Relaxed structures from a DFT study of the Si adatom on Rh-terminated Pnma Rh2Si(100)

They can include metastable forms and reference structures, such as a clean host or a free molecule. Learned potentials proposed many of the starting structures, and made any amorphous part.

A slab (Rh52Si33), relaxed in r2SCAN with the first 36 atoms held:
85
Lattice="7.8453 -7.3621 0 7.8453 7.3621 0 0 0 24" pbc="T T F"
Si 2.942 -0.783 6.5
Si 6.865 -0.783 6.5
Si 10.787 -0.783 6.5
Si 14.71 -0.783 6.5
Si 4.903 -4.464 6.789
Si 8.826 -4.464 6.789
Si 4.903 2.898 6.789
Si 8.826 2.898 6.789
Rh 0.981 0.515 7.143
Rh 4.903 0.515 7.143
Rh 8.826 0.515 7.143
Rh 12.749 0.515 7.143
Rh 4.903 -2.239 7.865
Rh 8.826 -2.239 7.865
Rh 12.749 -2.239 7.865
Rh 8.826 5.123 7.865
Rh 6.865 -5.123 8.154
Rh 2.942 2.239 8.154
Rh 6.865 2.239 8.154
Rh 10.787 2.239 8.154
Rh 2.942 -0.515 8.875
Rh 6.865 -0.515 8.875
Rh 10.787 -0.515 8.875
Rh 14.71 -0.515 8.875
Si 6.865 -2.898 9.23
Si 10.787 -2.898 9.23
Si 6.865 4.464 9.23
Si 10.787 4.464 9.23
Si 0.981 0.783 9.519
Si 4.903 0.783 9.519
Si 8.826 0.783 9.519
Si 12.749 0.783 9.519
Rh 4.903 -4.196 9.873
Rh 8.826 -4.196 9.873
Rh 4.903 3.166 9.873
Rh 8.826 3.166 9.873
Rh 4.902 -1.446 10.581
Rh 8.826 -1.444 10.559
Rh 12.75 -1.446 10.581
Rh 8.826 5.909 10.572
Rh 6.865 -5.923 10.881
Rh 2.941 1.439 10.881
Rh 6.858 1.446 10.875
Rh 10.793 1.446 10.875
Rh 6.861 -3.174 11.628
Rh 10.792 -3.174 11.628
Rh 6.862 4.191 11.634
Rh 10.791 4.191 11.634
Si 2.949 -0.803 12.013
Si 6.869 -0.801 12.02
Si 10.783 -0.801 12.02
Si 14.703 -0.803 12.013
Si 4.906 -4.467 12.234
Si 8.826 -4.488 12.202
Si 4.901 2.895 12.233
Si 8.826 2.908 12.238
Rh 0.981 0.501 12.527
Rh 4.914 0.51 12.541
Rh 8.826 0.531 12.519
Rh 12.738 0.51 12.542
Rh 8.826 -2.212 13.261
Rh 8.826 5.162 13.329
Rh 4.91 -2.213 13.354
Rh 12.743 -2.213 13.354
Rh 6.903 -5.138 13.699
Rh 2.904 2.224 13.699
Rh 6.86 2.205 13.675
Rh 10.792 2.205 13.676
Rh 2.936 -0.451 14.381
Rh 6.89 -0.475 14.444
Rh 10.763 -0.476 14.444
Rh 14.716 -0.451 14.381
Si 6.814 -2.934 14.624
Si 10.839 -2.934 14.625
Si 6.865 4.444 14.564
Si 10.788 4.444 14.564
Si 8.826 -6.325 14.787
Si 4.896 1.016 14.805
Si 8.826 1.05 14.808
Si 12.757 1.016 14.806
Rh 8.826 3.294 15.326
Rh 4.884 -4.093 15.358
Rh 8.826 -3.928 15.416
Rh 4.924 3.269 15.358
Si 8.827 -1.471 15.541

A slab (Rh52Si33), relaxed in r2SCAN with the first 36 atoms held:
85
Lattice="7.8453 -7.3621 0 7.8453 7.3621 0 0 0 24" pbc="T T F"
Si 2.942 -0.783 6.5
Si 6.865 -0.783 6.5
Si 10.787 -0.783 6.5
Si 14.71 -0.783 6.5
Si 4.903 -4.464 6.789
Si 8.826 -4.464 6.789
Si 4.903 2.898 6.789
Si 8.826 2.898 6.789
Rh 0.981 0.515 7.143
Rh 4.903 0.515 7.143
Rh 8.826 0.515 7.143
Rh 12.749 0.515 7.143
Rh 4.903 -2.239 7.865
Rh 8.826 -2.239 7.865
Rh 12.749 -2.239 7.865
Rh 8.826 5.123 7.865
Rh 6.865 -5.123 8.154
Rh 2.942 2.239 8.154
Rh 6.865 2.239 8.154
Rh 10.787 2.239 8.154
Rh 2.942 -0.515 8.875
Rh 6.865 -0.515 8.875
Rh 10.787 -0.515 8.875
Rh 14.71 -0.515 8.875
Si 6.865 -2.898 9.23
Si 10.787 -2.898 9.23
Si 6.865 4.464 9.23
Si 10.787 4.464 9.23
Si 0.981 0.783 9.519
Si 4.903 0.783 9.519
Si 8.826 0.783 9.519
Si 12.749 0.783 9.519
Rh 4.903 -4.196 9.873
Rh 8.826 -4.196 9.873
Rh 4.903 3.166 9.873
Rh 8.826 3.166 9.873
Rh 4.898 -1.453 10.572
Rh 8.822 -1.45 10.581
Rh 12.753 -1.45 10.581
Rh 8.831 5.909 10.572
Rh 2.942 1.434 10.843
Rh 6.868 -5.909 10.879
Rh 6.862 1.453 10.879
Rh 10.787 1.457 10.868
Rh 6.852 -3.163 11.643
Rh 10.787 -3.141 11.633
Rh 6.878 4.199 11.643
Rh 10.787 4.201 11.639
Si 2.942 -0.798 12.023
Si 6.868 -0.788 11.982
Si 10.787 -0.775 11.988
Si 14.706 -0.788 11.982
Si 8.814 -4.47 12.214
Si 4.908 -4.448 12.244
Si 4.915 2.892 12.214
Si 8.821 2.914 12.244
Rh 0.982 0.492 12.526
Rh 4.902 0.492 12.526
Rh 8.825 0.528 12.517
Rh 12.75 0.528 12.517
Rh 4.879 -2.19 13.374
Rh 8.797 -2.246 13.365
Rh 12.778 -2.246 13.366
Rh 8.851 5.172 13.374
Rh 2.942 2.186 13.507
Rh 6.902 -5.148 13.695
Rh 6.827 2.215 13.695
Rh 10.787 2.228 13.656
Si 10.787 -2.898 14.444
Rh 6.925 -0.485 14.371
Rh 10.787 -0.45 14.354
Rh 14.649 -0.485 14.371
Rh 2.942 -0.395 14.503
Si 6.844 -2.935 14.582
Si 6.886 4.428 14.582
Si 10.787 4.438 14.604
Si 8.709 -6.522 14.825
Si 5.021 0.84 14.826
Si 8.847 1.03 14.778
Si 12.728 1.03 14.777
Rh 8.981 -4.224 15.334
Rh 4.749 3.138 15.334
Rh 4.902 -4.086 15.35
Rh 8.828 3.276 15.35
Si 2.942 1.671 15.903

A slab (Rh52Si33), relaxed in r2SCAN with the first 36 atoms held:
85
Lattice="7.8453 -7.3621 0 7.8453 7.3621 0 0 0 24" pbc="T T F"
Si 2.942 -0.783 6.5
Si 6.865 -0.783 6.5
Si 10.787 -0.783 6.5
Si 14.71 -0.783 6.5
Si 4.903 -4.464 6.789
Si 8.826 -4.464 6.789
Si 4.903 2.898 6.789
Si 8.826 2.898 6.789
Rh 0.981 0.515 7.143
Rh 4.903 0.515 7.143
Rh 8.826 0.515 7.143
Rh 12.749 0.515 7.143
Rh 4.903 -2.239 7.865
Rh 8.826 -2.239 7.865
Rh 12.749 -2.239 7.865
Rh 8.826 5.123 7.865
Rh 6.865 -5.123 8.154
Rh 2.942 2.239 8.154
Rh 6.865 2.239 8.154
Rh 10.787 2.239 8.154
Rh 2.942 -0.515 8.875
Rh 6.865 -0.515 8.875
Rh 10.787 -0.515 8.875
Rh 14.71 -0.515 8.875
Si 6.865 -2.898 9.23
Si 10.787 -2.898 9.23
Si 6.865 4.464 9.23
Si 10.787 4.464 9.23
Si 0.981 0.783 9.519
Si 4.903 0.783 9.519
Si 8.826 0.783 9.519
Si 12.749 0.783 9.519
Rh 4.903 -4.196 9.873
Rh 8.826 -4.196 9.873
Rh 4.903 3.166 9.873
Rh 8.826 3.166 9.873
Rh 8.848 -1.466 10.574
Rh 12.741 -1.461 10.575
Rh 4.887 -1.434 10.583
Rh 8.831 5.944 10.601
Rh 6.87 -5.912 10.894
Rh 2.915 1.438 10.903
Rh 6.869 1.436 10.887
Rh 10.779 1.426 10.885
Rh 6.883 -3.126 11.619
Rh 6.908 4.195 11.615
Rh 10.769 4.192 11.619
Rh 10.781 -3.23 11.686
Si 2.931 -0.789 12.008
Si 6.834 -0.785 11.999
Si 10.804 -0.838 12.019
Si 14.701 -0.79 11.971
Si 4.9 -4.473 12.216
Si 8.824 -4.543 12.179
Si 8.841 2.843 12.224
Si 4.931 2.895 12.207
Rh 8.828 0.442 12.529
Rh 12.742 0.511 12.549
Rh 0.958 0.492 12.614
Rh 4.876 0.56 12.552
Rh 4.842 -2.214 13.292
Rh 12.81 -2.247 13.279
Rh 8.849 5.139 13.378
Rh 6.846 -5.061 13.608
Rh 6.881 2.204 13.644
Rh 10.783 2.191 13.635
Rh 8.817 -2.602 13.723
Rh 2.618 2.258 14.052
Rh 14.616 -0.558 14.381
Rh 3.042 -0.481 14.417
Rh 6.836 -0.471 14.36
Rh 10.812 -0.481 14.386
Si 6.636 -2.824 14.635
Si 11.017 -2.839 14.615
Si 6.922 4.403 14.588
Si 10.763 4.405 14.579
Si 8.829 0.944 14.788
Si 4.889 1.095 14.796
Si 12.794 0.975 14.874
Si 0.991 0.427 14.973
Si 8.698 -4.304 15.322
Rh 4.859 -4.111 15.349
Rh 8.842 3.199 15.348
Rh 4.987 3.321 15.396
Rh 7.217 -5.764 16.117

A slab (Rh52Si33), relaxed in r2SCAN with the first 36 atoms held:
85
Lattice="7.8453 -7.3621 0 7.8453 7.3621 0 0 0 24" pbc="T T F"
Si 2.942 -0.783 6.5
Si 6.865 -0.783 6.5
Si 10.787 -0.783 6.5
Si 14.71 -0.783 6.5
Si 4.903 -4.464 6.789
Si 8.826 -4.464 6.789
Si 4.903 2.898 6.789
Si 8.826 2.898 6.789
Rh 0.981 0.515 7.143
Rh 4.903 0.515 7.143
Rh 8.826 0.515 7.143
Rh 12.749 0.515 7.143
Rh 4.903 -2.239 7.865
Rh 8.826 -2.239 7.865
Rh 12.749 -2.239 7.865
Rh 8.826 5.123 7.865
Rh 6.865 -5.123 8.154
Rh 2.942 2.239 8.154
Rh 6.865 2.239 8.154
Rh 10.787 2.239 8.154
Rh 2.942 -0.515 8.875
Rh 6.865 -0.515 8.875
Rh 10.787 -0.515 8.875
Rh 14.71 -0.515 8.875
Si 6.865 -2.898 9.23
Si 10.787 -2.898 9.23
Si 6.865 4.464 9.23
Si 10.787 4.464 9.23
Si 0.981 0.783 9.519
Si 4.903 0.783 9.519
Si 8.826 0.783 9.519
Si 12.749 0.783 9.519
Rh 4.903 -4.196 9.873
Rh 8.826 -4.196 9.873
Rh 4.903 3.166 9.873
Rh 8.826 3.166 9.873
Rh 8.839 -1.466 10.578
Rh 4.892 -1.428 10.581
Rh 12.747 -1.44 10.586
Rh 8.829 5.926 10.569
Rh 6.863 -5.914 10.882
Rh 2.925 1.447 10.883
Rh 6.868 1.431 10.891
Rh 10.79 1.415 10.895
Rh 6.852 -3.132 11.615
Rh 6.882 4.175 11.61
Rh 10.799 4.179 11.61
Rh 10.799 -3.199 11.656
Si 2.922 -0.798 12.023
Si 6.824 -0.781 12.02
Si 10.827 -0.819 12.049
Si 14.709 -0.81 12.008
Si 8.826 -4.478 12.196
Si 8.841 2.822 12.197
Si 4.917 2.908 12.24
Si 4.907 -4.458 12.263
Rh 8.829 0.429 12.538
Rh 0.963 0.504 12.56
Rh 12.776 0.529 12.599
Rh 4.858 0.562 12.56
Rh 4.849 -2.16 13.305
Rh 12.793 -2.217 13.308
Rh 8.853 5.103 13.255
Rh 8.829 -2.348 13.475
Rh 6.933 -5.064 13.591
Rh 6.915 2.208 13.688
Rh 10.72 2.193 13.664
Rh 2.729 2.257 13.841
Rh 14.754 -0.603 14.438
Rh 6.831 -0.455 14.379
Rh 10.822 -0.458 14.413
Si 6.781 -2.862 14.516
Si 10.876 -2.87 14.539
Rh 2.91 -0.464 14.461
Si 6.853 4.387 14.637
Si 10.821 4.412 14.588
Si 8.827 0.978 14.793
Si 4.85 1.062 14.806
Si 8.818 -6.401 14.896
Si 12.846 0.902 14.919
Rh 4.936 -4.128 15.234
Rh 4.897 3.302 15.346
Rh 8.846 3.375 15.421
Si 8.852 5.824 15.569
Rh 6.979 -5.772 16.096
